Relaxed surfaces of NiAsSe (Pmn21)

Miller indices refer to the conventional cell with roughly a = 3.6 Å, b = 4.8 Å, c = 5.8 Å. A slab's termination, or an adsorbate's site, needn't be the most stable one. Unless it was free, the lattice is the bulk crystal's, which may come from another functional.

A (110) slab (6 As, 6 Ni and 6 Se atoms), relaxed in RPBE:
18
Lattice="5.8953 0 0 0 6.1542 0 0 0 21.1955" pbc="T T F"
As 5.068 1.246 7.04
Se 3.716 4.192 7.029
Ni 3.035 0.32 7.786
Ni 5.844 3.363 7.79
Se 0.749 5.702 8.05
As 2.225 2.562 8.182
As 5.128 3.271 10.031
Se 3.704 0.151 10.071
Ni 2.959 2.471 10.604
Ni 0.011 5.477 10.592
Se 0.757 1.642 11.124
As 2.18 4.676 11.165
As 5.172 5.385 13.014
Se 3.696 2.246 13.146
Ni 0.087 1.473 13.41
Ni 2.897 4.584 13.406
As 2.12 0.547 14.155
Se 0.768 3.755 14.167

A (110) slab with OH added as an adsorbate (6 As, 1 H, 6 Ni, 1 O and 6 Se atoms), relaxed in RPBE with the first 10 atoms held:
20
Lattice="5.8953 0 0 0 6.1542 0 0 0 21.1955" pbc="T T F"
As 5.068 1.246 5.79
Se 3.716 4.192 5.779
Ni 3.035 0.32 6.536
Ni 5.844 3.363 6.54
Se 0.749 5.702 6.8
As 2.225 2.562 6.932
Se 3.704 0.151 8.821
As 5.128 3.271 8.781
Ni 0.011 5.477 9.342
Ni 2.959 2.471 9.354
Se 0.756 1.639 9.857
As 2.177 4.671 9.912
As 5.154 5.441 11.769
Se 3.727 2.353 11.853
Ni 0.06 1.57 12.18
Ni 2.906 4.605 12.192
As 2.096 0.598 12.83
Se 0.76 3.795 12.957
O 2.436 0.752 14.623
H 1.897 1.48 14.983
